Relaxed structures: amorphous Si72H20C8 at 2.200 g/cm³

A learned potential made each cell by melting and quenching, and DFT then relaxed it at 0 K.

A cell of the glass, at a fixed density (C9H24Si85), relaxed in r2SCAN+rVV10:
118
Lattice="12.3893 0 0 0 12.3893 0 0 0 12.3893" pbc="T T T"
Si 2.788 3.709 0.136
Si 0.024 11.326 0.083
Si 1.787 0.393 0.156
Si 10.199 7.586 0.236
Si 11.478 2.398 0.269
Si 8.445 0.596 0.388
Si 11.241 4.658 0.568
Si 4.476 9.891 1.06
Si 7.121 4.591 1.44
Si 9.341 5.709 1.407
Si 7.983 10.912 1.532
Si 0.621 5.902 1.636
Si 2.885 8.269 1.605
H 6.729 7.434 1.668
Si 7.559 2.293 1.84
Si 11.756 7.831 1.872
Si 5.315 1.566 1.988
Si 11.911 10.109 2.049
Si 1.904 1.144 2.348
Si 3.441 2.909 2.339
Si 12.074 1.871 2.441
Si 6.421 6.451 2.765
Si 5.939 10.542 2.779
H 8.213 8.56 2.918
Si 9.871 10.897 2.931
Si 4.219 7.082 3.24
Si 10.067 6.992 3.319
Si 2.748 9.715 3.548
Si 10.815 0.439 3.784
C 8.571 8.064 3.83
Si 5.543 0.169 3.854
Si 0.896 5.482 3.913
Si 7.422 1.587 4.047
Si 2.272 11.974 4.031
Si 12.108 3.488 4.08
Si 0.565 9.997 4.138
C 7.518 7.006 4.246
Si 4.871 9.056 4.303
H 10.697 3.86 4.442
Si 3.92 3.647 4.605
H 7.994 6.132 4.709
Si 3.026 5.798 4.828
Si 9.282 9.635 4.829
H 6.824 7.381 5.01
Si 6.191 3.221 5.131
H 6.957 4.496 5.096
Si 11.569 6.541 5.106
Si 0.161 12.296 5.238
Si 9.27 1.124 5.361
Si 11.402 8.86 5.458
Si 3.903 0.13 5.74
H 5.341 9.053 5.725
Si 0.559 2.216 5.8
H 6.385 11.189 5.969
Si 2.834 2.203 6.151
H 8.419 7.593 6.355
Si 8.697 11.52 6.507
C 6.198 2.52 6.878
C 6.85 11.628 6.867
H 7.767 5.619 6.975
Si 2.842 6.623 7.058
Si 5.722 0.728 7.248
Si 11.703 5.526 7.258
Si 9.617 2.253 7.398
H 5.331 3.002 7.369
H 6.108 5.199 7.394
Si 3.224 10.857 7.367
Si 2.032 8.827 7.529
Si 12.152 9.461 7.515
Si 12.142 11.806 7.496
Si 11.748 3.181 7.579
H 4.253 6.666 7.564
C 7.152 5.115 7.72
H 6.623 10.895 7.653
Si 8.554 7.879 7.798
Si 7.542 3.291 7.929
H 9.209 9.214 7.852
H 4.467 10.597 8.165
Si 9.993 0.14 8.378
Si 2.756 1.94 8.508
Si 1.336 5.523 8.533
H 7.239 5.626 8.681
Si 10.07 6.328 8.74
Si 1.73 12.13 8.705
Si 6.621 8.419 9.036
C 5.395 1.079 9.087
H 9.358 5.089 9.156
Si 1.043 3.263 9.293
H 7.304 3.024 9.369
C 4.362 1.906 9.495
Si 11.265 9.469 9.643
Si 2.252 8.718 9.869
H 3.734 5.215 10.084
Si 6.979 10.476 10.057
Si 4.531 8.18 10.175
C 9.607 0.072 10.303
Si 6.572 0.36 10.365
Si 0.849 10.543 10.408
Si 9.314 10.584 10.364
Si 1.076 6.794 10.483
Si 11.185 7.338 10.529
H 3.694 11.099 10.593
H 8.486 1.948 10.687
C 8.343 0.864 10.81
Si 7.598 7.834 11.12
H 9.059 4.739 11.167
Si 4.282 6.125 11.171
Si 4.505 2.654 11.251
H 11.346 5.131 11.534
Si 1.116 2.455 11.565
Si 7.912 5.572 11.608
Si 5.892 4.531 11.734
Si 5.853 9.248 11.725
Si 10.61 0.358 11.915
Si 3.634 11.54 12.016
Si 5.244 0.725 12.258
Si 8.889 9.417 12.328
Si 2.271 6.034 12.381

A cell of the glass, at a fixed density (C10H24Si86), relaxed in r2SCAN+rVV10:
120
Lattice="12.4547 0 0 0 12.4547 0 0 0 12.4547" pbc="T T T"
Si 3.049 6.294 0.147
Si 1.639 3.204 0.169
Si 8.769 7.965 0.284
Si 1.298 10.579 0.342
Si 4.907 1.298 0.475
Si 12.07 4.665 0.694
Si 5.132 5.367 0.663
Si 3.87 3.358 0.907
Si 8.437 3.971 0.956
Si 12.125 12.224 0.961
Si 7.156 2.025 1.062
Si 10.446 6.503 1.09
Si 4.489 9.048 1.391
Si 1.25 1.323 1.558
Si 11.665 8.333 1.72
Si 6.244 10.562 1.689
Si 10.054 9.951 2.067
Si 2.566 10.117 2.242
Si 7.953 9.017 2.348
Si 4.936 0 2.441
H 10.752 2.255 2.427
Si 2.037 6.246 2.396
Si 5.348 6.942 2.393
H 9.055 0.569 2.645
Si 9.031 5.568 2.727
Si 1.194 8.386 2.925
Si 0.179 4.887 2.961
Si 11.116 11.736 2.973
Si 2.547 0.001 3.131
Si 6.193 1.805 3.183
Si 4.298 3.296 3.156
C 9.852 0.605 3.401
Si 0.715 2.685 3.371
C 10.461 1.994 3.454
Si 7.395 7.115 3.548
H 9.693 2.73 3.721
Si 3.993 5.592 3.732
Si 2.719 2.139 4.334
H 9.389 0.326 4.357
C 11.683 2.146 4.402
Si 10.738 5.462 4.373
H 6.737 11.23 4.531
Si 0.416 11.964 4.471
H 6.237 9.55 4.784
H 9.18 10.375 4.806
H 5.013 10.839 4.781
H 11.508 3.026 5.011
C 6.037 10.585 5.058
Si 7.215 1.717 5.232
H 8.556 2.313 5.213
Si 0.95 8.302 5.213
C 12.003 0.999 5.362
Si 2.676 6.775 5.361
H 9.687 3.511 5.627
H 11.081 0.504 5.714
Si 11.374 7.311 5.706
H 3.239 11.919 5.699
H 7.341 0.338 5.756
Si 5.228 5.025 5.792
Si 6.608 6.911 5.832
C 10.241 4.414 5.874
C 9.134 10.211 5.887
H 8.302 9.532 6.093
H 6.171 10.711 6.134
Si 0.395 10.371 6.156
Si 4.46 7.987 6.329
H 9.553 5.063 6.437
H 8.927 11.162 6.387
Si 2.319 2.767 6.502
Si 10.703 9.44 6.543
Si 5.921 2.963 6.647
H 11.063 4.167 6.556
Si 1.828 5.066 6.763
Si 0.486 1.442 6.967
H 10.07 1.858 6.993
Si 3.375 11.962 7.191
H 8.732 0.729 7.279
Si 3.884 5.958 7.45
Si 4.118 1.779 7.591
Si 12.451 6.291 7.565
Si 7.799 6.181 7.693
C 9.529 1.301 7.756
Si 4.011 9.775 7.825
Si 1.107 11.828 7.844
H 10.213 0.58 8.226
H 7.257 9.525 8.152
Si 7.251 3.968 8.3
H 6.882 0.605 8.468
Si 10.759 8.971 8.818
Si 0.589 8.14 8.924
Si 5.991 9.607 8.945
Si 8.845 2.422 9.104
Si 9.295 7.094 9.241
Si 0.013 2.122 9.253
C 7.073 0.41 9.534
Si 11.124 5.642 9.458
Si 4.405 5.874 9.668
Si 2.561 9.406 9.726
Si 4.075 2.261 9.856
Si 0.066 12.295 10.017
Si 10.688 3.442 10.094
Si 5.724 3.97 10.081
C 7.932 1.204 10.222
Si 1.92 3.123 10.308
Si 5.631 7.777 10.312
Si 6.106 11.473 10.322
Si 2.242 5.459 10.599
Si 11.173 10.325 10.643
Si 0.281 6.751 10.781
Si 2.138 11.495 10.842
Si 4.193 0.224 10.974
Si 7.686 6.982 10.992
Si 3.792 8.367 11.663
Si 6.997 4.929 11.822
Si 10.733 0.884 11.949
Si 8.391 0.718 12.01
Si 12.433 8.789 12.019
Si 9.47 10.114 12.23
Si 7.377 11.11 12.206
Si 10.476 3.168 12.43

A cell of the glass, at a fixed density (C9H22Si81), relaxed in r2SCAN+rVV10:
112
Lattice="12.199 0 0 0 12.199 0 0 0 12.199" pbc="T T T"
Si 10.213 11.781 0.354
Si 2.252 12.046 0.544
Si 5.398 2.732 0.68
H 5.455 11.856 0.72
Si 11.508 8.148 0.779
H 8.351 8.379 0.782
Si 1.81 3.223 0.879
Si 11.878 2.272 0.987
Si 11.608 5.86 1.027
Si 9.368 5.127 1.097
H 7.545 10.657 1.441
Si 0.095 0.075 1.54
Si 3.896 6.656 1.739
Si 8.325 11.897 1.729
Si 4.334 4.355 2.044
Si 6.896 1.549 2.108
Si 5.171 8.607 2.13
Si 10.225 3.331 2.287
C 2.648 3.526 2.539
Si 3.12 11.965 2.762
Si 8.466 6.376 2.977
Si 11.584 8.544 3.129
Si 11.631 4.924 3.203
Si 3.485 9.763 3.409
Si 7.023 8.21 3.532
Si 8.411 2.664 3.559
Si 5.347 0.843 3.724
Si 3.025 2.117 3.726
Si 2.599 6.526 3.713
Si 9.225 11.535 3.846
Si 0.868 11.956 3.753
Si 1.587 4.476 3.858
Si 1.547 8.554 4.013
Si 5.319 4.17 4.101
Si 10.499 6.7 4.221
Si 11.258 10.576 4.209
Si 7.56 4.694 4.282
C 4.678 2.455 4.65
H 10.877 1.571 4.788
Si 8.005 9.903 4.87
Si 9.429 1.279 5.093
Si 6.15 11.305 5.116
Si 1.408 1.468 5.241
Si 4.248 6.014 5.303
Si 5.683 7.835 5.455
Si 4.406 9.774 5.526
H 7.176 2.314 6.138
C 4.537 2.477 6.213
Si 1.167 9.41 6.199
H 1.863 10.732 6.19
Si 1.188 3.711 6.25
Si 8.06 5.55 6.374
Si 10.316 5.976 6.536
Si 11.129 10.138 6.485
Si 11.126 3.817 6.822
Si 2.372 5.889 6.84
C 6.161 12.091 6.83
Si 3.032 1.587 6.943
Si 4.615 4.275 6.947
Si 6.088 1.718 6.976
Si 7.149 7.602 7.18
Si 9.006 9.16 7.246
Si 9.731 1.843 7.347
H 7.075 11.773 7.342
Si 4.706 11.102 7.467
Si 1.96 7.99 7.842
C 2.165 2.925 7.894
C 3.36 0.072 7.978
Si 6.68 4.741 7.992
Si 10.886 12.018 7.965
H 2.405 11.745 8.082
Si 10.21 7.388 8.462
H 3.136 8.482 8.611
H 6.27 9.567 8.555
Si 2.931 4.541 8.693
C 8.659 2.275 8.764
C 5.371 10.1 8.877
Si 8.994 10.918 8.86
H 3.641 0.408 8.991
Si 6.875 2.637 8.954
Si 11.483 3.836 9.095
H 7.777 11.733 9.104
Si 1.007 2.287 9.228
Si 6.43 6.693 9.237
H 4.679 9.385 9.317
Si 0.241 7.541 9.376
H 5.689 10.82 9.634
Si 0.199 0.181 9.767
Si 0.825 5.334 9.757
H 2.868 10.581 9.962
Si 9.63 2.912 10.158
Si 8.666 6.625 10.19
Si 4.513 5.628 10.304
H 11.238 9.875 10.396
H 1.647 2.693 10.511
H 3.612 1.856 10.59
Si 9.855 10.174 10.885
Si 1.701 10.757 10.865
Si 6.152 3.826 10.952
Si 10.935 1.35 11.266
Si 8.39 4.57 11.281
H 4.822 11.718 11.275
Si 1.072 8.526 11.386
H 6.491 8.76 11.465
H 4.137 9.075 11.497
H 6.571 11.617 11.566
Si 2.853 6.832 11.856
Si 9.352 8.191 11.891
Si 1.252 5.163 12.007
C 5.587 11.346 11.963
Si 3.366 1.801 12.061
Si 5.4 9.487 12.168

A cell of the glass, at a fixed density (C9H24Si85), relaxed in r2SCAN+rVV10:
118
Lattice="12.3893 0 0 0 12.3893 0 0 0 12.3893" pbc="T T T"
H 4.619 7.93 0.003
Si 5.509 3.497 0.079
Si 0.157 5.767 0.183
Si 10.366 2.944 0.384
Si 1.816 4.055 0.411
H 4.08 6.304 0.362
Si 8.692 6.102 0.577
Si 8.184 8.321 0.769
Si 3.898 4.968 0.985
H 0.561 9.533 1.079
Si 9.575 11.901 1.141
Si 11.359 0.964 1.168
Si 5.851 11.198 1.33
Si 2.371 12.346 1.354
Si 10.819 6.459 1.545
Si 2.168 2.191 1.843
Si 6.718 2.612 1.836
Si 7.537 0.382 1.872
H 1.355 8.257 2.019
C 0.621 9.068 2.068
Si 7.872 4.594 2.227
H 5.018 8.361 2.198
Si 10.171 4.351 2.364
Si 11.297 8.477 2.619
H 0.99 9.821 2.775
Si 5.562 9.561 2.912
Si 9.868 10.309 2.878
Si 0.225 1.625 3.034
Si 7.911 9.032 3.013
Si 4.105 5.472 3.325
H 3.477 6.827 3.454
H 1.18 6.924 3.587
Si 6.448 5.679 3.743
Si 2.665 12.041 3.739
Si 3.464 1.969 3.792
Si 11.651 3.502 3.881
Si 5.827 2.283 3.985
Si 7.388 0.524 4.236
C 0.784 6.756 4.592
Si 4.198 10.431 4.59
Si 7.711 7.427 4.659
Si 11.471 7.578 4.742
Si 0.534 12.36 4.704
Si 2.855 3.995 4.826
Si 10.854 11.181 4.876
Si 0.704 4.933 4.989
H 1.493 7.211 5.296
Si 6.504 4.049 5.374
Si 9.412 0.558 5.53
Si 9.621 6.338 5.476
Si 6.051 11.522 5.475
Si 10.49 2.599 5.61
H 5.678 8.316 5.674
Si 8.81 4.141 5.773
C 6.71 8.202 6.035
H 8.782 10.002 6.135
Si 11.369 9.346 6.325
Si 7.341 9.9 6.507
H 2.857 8.256 6.712
H 0.411 9.62 6.653
Si 3.312 9.676 6.662
H 2.087 10.513 6.777
H 4.279 6.732 6.939
Si 0.909 0.71 6.956
Si 3.243 3.57 7.101
Si 12.15 5.019 7.155
H 7.597 5.997 7.274
Si 5.124 0.094 7.358
Si 5.283 4.549 7.359
Si 3.145 1.308 7.466
Si 6.647 7.11 7.525
Si 11.921 2.593 7.568
C 4.949 6.364 7.727
Si 8.969 0.628 7.841
Si 10.192 6.205 7.784
Si 8.941 4.221 8.098
Si 1.439 4.23 8.435
Si 6.816 1.261 8.453
Si 10.407 9.231 8.498
Si 4.593 10.46 8.473
Si 6.797 3.587 8.752
Si 6.823 9.763 8.768
Si 10.02 2.4 8.988
Si 0.093 12.173 8.969
C 4.369 6.629 9.138
H 3.585 7.397 9.072
Si 10.248 11.522 9.087
C 7.074 7.919 9.163
H 1.437 7.533 9.424
H 3.885 5.741 9.58
Si 8.908 7.729 9.638
H 0.123 6.412 9.726
Si 3.133 1.063 9.793
C 0.664 7.26 10.159
Si 5.715 7.276 10.31
Si 11.92 8.742 10.289
Si 3.262 11.148 10.32
Si 0.959 1.301 10.527
Si 0.923 10.618 10.545
Si 0.859 3.576 10.605
Si 6.917 0.798 10.719
Si 9.05 5.565 10.722
Si 7.363 10.948 10.658
Si 7.27 4.024 10.949
Si 8.79 2.223 11.135
H 6.247 6.152 11.121
H 4.251 9.104 11.128
Si 11.164 4.479 11.19
Si 9.563 11.078 11.296
Si 4.802 1.58 11.354
H 2.226 6.37 11.366
C 1.281 6.909 11.516
Si 9.888 8.804 11.539
C 5.051 8.491 11.558
H 1.55 7.809 12.086
Si 6.453 9.543 12.209
Si 0.577 12.203 12.289
Si 4.158 11.985 12.379

A cell of the glass, at a fixed density (C10H24Si86), relaxed in r2SCAN+rVV10:
120
Lattice="12.4547 0 0 0 12.4547 0 0 0 12.4547" pbc="T T T"
Si 3.863 2.551 0.001
Si 3.549 4.958 0.107
Si 5.636 0.735 0.201
H 3.081 8.641 0.178
Si 7.427 9.529 0.246
Si 10.96 8.621 0.327
C 5.838 8.538 0.452
Si 0.186 0.108 0.587
H 0.85 9.265 0.684
Si 3.943 11.538 0.72
C 0.552 1.903 0.998
Si 8.923 8.033 1.254
Si 7.275 11.662 1.332
Si 8.816 3.437 1.412
C 12.444 9.217 1.37
H 11.395 3.943 1.478
H 5.768 8.334 1.526
H 4.5 6.634 1.585
Si 2.309 2.109 1.743
C 3.994 5.691 1.83
Si 0.105 5.64 1.903
Si 9.516 12.185 1.859
Si 8.608 5.789 2.136
H 4.77 5.036 2.25
Si 11.962 2.765 2.298
Si 12.232 10.868 2.294
H 2.557 8.348 2.406
Si 0.258 7.839 2.597
H 6.616 11.586 2.67
Si 3.078 12.402 2.697
C 10.433 10.858 2.926
Si 9.811 1.892 2.969
H 5.218 9.675 2.984
Si 1.486 3.958 3.137
H 5.902 7.071 3.05
C 2.054 7.822 3.239
Si 9.691 9.088 3.163
H 6.125 2.674 3.32
Si 10.639 5.909 3.305
Si 2.83 6.098 3.278
C 11.071 7.764 3.576
Si 6.887 6.161 3.691
H 12.326 0.824 3.856
Si 1.558 11.044 3.893
H 10.427 11.275 3.949
H 6.162 4.894 3.98
Si 5.729 10.236 4.274
Si 4.743 12.422 4.312
Si 5.591 2.109 4.599
Si 2.234 8.97 4.723
Si 7.918 9.446 4.781
Si 0.444 0.989 5.247
Si 1.516 3.048 5.283
Si 9.526 2.3 5.362
Si 10.452 4.616 5.413
Si 11.037 7.989 5.403
Si 3.581 5.792 5.496
C 1.515 11.969 5.549
Si 3.82 3.477 5.561
H 10.525 9.388 5.646
Si 7.387 7.302 5.665
Si 4.293 9.28 5.881
Si 3.311 12.186 6.122
Si 7.287 1.846 6.238
H 6.796 4.821 6.27
H 1.014 11.335 6.297
Si 9.483 6.537 6.427
Si 0.654 8.259 6.37
Si 0.047 4.302 6.622
Si 11.09 1.027 6.733
Si 5.173 7.234 6.711
Si 8.486 10.678 6.7
Si 1.552 6.146 6.811
C 3.76 10.633 7.083
Si 6.697 3.794 7.349
H 2.818 10.271 7.518
Si 6.944 12.216 7.476
H 8.01 9.604 7.681
Si 3.664 1.326 7.816
Si 4.419 3.477 7.79
Si 10.406 11.455 7.836
H 2.19 1.677 7.926
Si 11.709 9.411 7.951
Si 11.837 2.68 8.29
Si 9.959 7.766 8.356
H 11.57 5.169 8.535
Si 4.83 11.269 8.502
H 1.778 11.417 8.901
Si 2.336 6.38 8.99
Si 4.547 7.221 9.079
Si 7.908 4.272 9.233
Si 7.772 8.166 9.16
C 4.217 0.435 9.379
Si 3.006 4.23 9.517
Si 11.188 6.213 9.527
Si 9.909 3.086 9.726
Si 7.78 12.191 9.671
Si 1.278 2.577 9.813
Si 4.261 9.469 9.947
Si 2.039 10.453 10.023
Si 0.085 9.241 10.111
Si 5.798 0.926 10.309
Si 7.52 6.225 10.53
Si 0.674 6.945 10.547
Si 8.255 9.993 10.541
Si 2.926 1.118 10.63
Si 6.294 3.27 10.609
Si 5.121 5.395 10.771
Si 9.091 1.217 10.921
Si 9.677 5.377 11.036
Si 10.553 10.182 11.133
Si 0.334 3.101 11.925
Si 2.067 11.843 11.864
Si 10.488 3.609 12.147
H 11.437 7.351 12.138
Si 10.536 12.288 12.16
Si 1.17 5.308 12.288
Si 4.336 9.407 12.302
Si 7.464 2.288 12.368
H 5.983 7.577 12.392

A cell of the glass, at a fixed density (C9H22Si81), relaxed in r2SCAN+rVV10:
112
Lattice="12.199 0 0 0 12.199 0 0 0 12.199" pbc="T T T"
Si 0.772 6.988 0.089
Si 8.174 8.843 0.063
Si 2.721 8.301 0.151
H 7.103 9.838 0.348
Si 2.304 1.654 0.547
Si 4.644 4.895 0.629
H 5.019 2.091 0.67
Si 0.072 2.231 0.714
Si 6.336 0.015 0.824
H 7.578 3.082 0.885
Si 1.811 10.385 0.92
Si 9.551 5.357 1.013
H 10.965 5.87 1.175
Si 11.691 10.563 1.282
C 5.482 1.525 1.481
Si 4.263 6.958 1.576
H 9.261 11.038 1.728
H 5.144 4.084 1.76
Si 8.413 7.316 1.774
Si 11.205 0.557 1.993
H 6.174 2.191 1.993
H 5.15 9.662 2.107
H 4.699 1.266 2.201
C 8.708 11.854 2.195
C 7.281 11.535 2.345
Si 0.826 7.274 2.427
C 9.415 0.779 2.479
H 7.138 10.462 2.485
Si 11.935 3.545 2.586
Si 9.638 3.738 2.773
H 6.461 5.298 2.805
Si 6.355 6.786 2.763
Si 2.422 1.241 2.854
H 7.773 2.062 2.922
C 8.848 2.013 3.144
Si 11.661 9.086 3.065
Si 2.48 11.12 3.103
H 6.823 12.06 3.183
Si 2.955 7.731 3.349
Si 4.267 9.717 3.309
Si 0.281 1.588 3.626
Si 9.712 8 3.569
Si 0.624 5.334 3.702
H 5.894 3.33 3.899
H 5.43 0.513 3.983
H 8.436 5.301 4.301
C 9.385 4.731 4.382
Si 10.703 6.105 4.449
Si 2.687 4.499 4.521
H 8.837 8.647 4.591
Si 0.985 9.968 4.588
C 6.137 3.46 4.961
Si 8.73 2.132 5.106
H 6.713 4.387 5.066
Si 5.942 7.231 5.086
H 8.327 10.834 5.173
Si 5.428 9.502 5.29
Si 5.904 0.688 5.377
H 5.183 3.623 5.479
C 9.436 3.814 5.543
C 6.892 2.268 5.554
Si 3.801 6.306 5.617
Si 2.151 8.232 5.798
Si 0.458 1.485 5.863
Si 7.082 10.949 5.985
Si 2.445 2.735 6.089
Si 0.644 11.434 6.335
Si 10.926 6.6 6.648
Si 4.05 1.124 6.671
Si 7.393 6.854 6.93
Si 3.718 9.617 6.864
Si 10.374 4.364 7.049
Si 9.27 1.137 7.219
Si 9.351 8.182 7.293
Si 7.245 2.427 7.432
Si 0.771 7.192 7.439
Si 2.686 11.633 7.42
Si 11.256 2.287 7.485
Si 7.295 4.71 7.955
Si 3.867 6.354 8.132
Si 7.503 10.382 8.245
Si 2.145 3.384 8.281
Si 11.889 10.799 8.346
Si 9.608 11.394 8.488
Si 5.367 1.498 8.559
Si 6.637 8.242 8.74
Si 1.775 5.593 8.777
Si 4.353 8.515 8.759
Si 9.306 4.977 9.072
Si 0.646 8.827 9.109
Si 0.486 2.102 9.248
Si 5.338 4.914 9.162
Si 1.395 12.131 9.41
Si 9.62 7.206 9.479
Si 4.027 3.074 9.604
Si 6.203 11.841 9.644
Si 2.73 9.244 10.22
Si 7.559 7.271 10.656
Si 9.709 11.986 10.726
Si 11.399 8.087 10.786
H 10.86 0.697 11.009
Si 11.818 3.366 10.995
Si 1.264 5.058 11.056
Si 7.612 0.739 11.194
Si 9.644 4.13 11.172
Si 6.373 5.196 11.219
Si 4.887 11.127 11.464
Si 2.613 11.802 11.456
Si 7.648 3.098 11.595
Si 3.081 3.619 11.683
H 4.91 9.646 11.669
Si 10.231 9.9 11.764
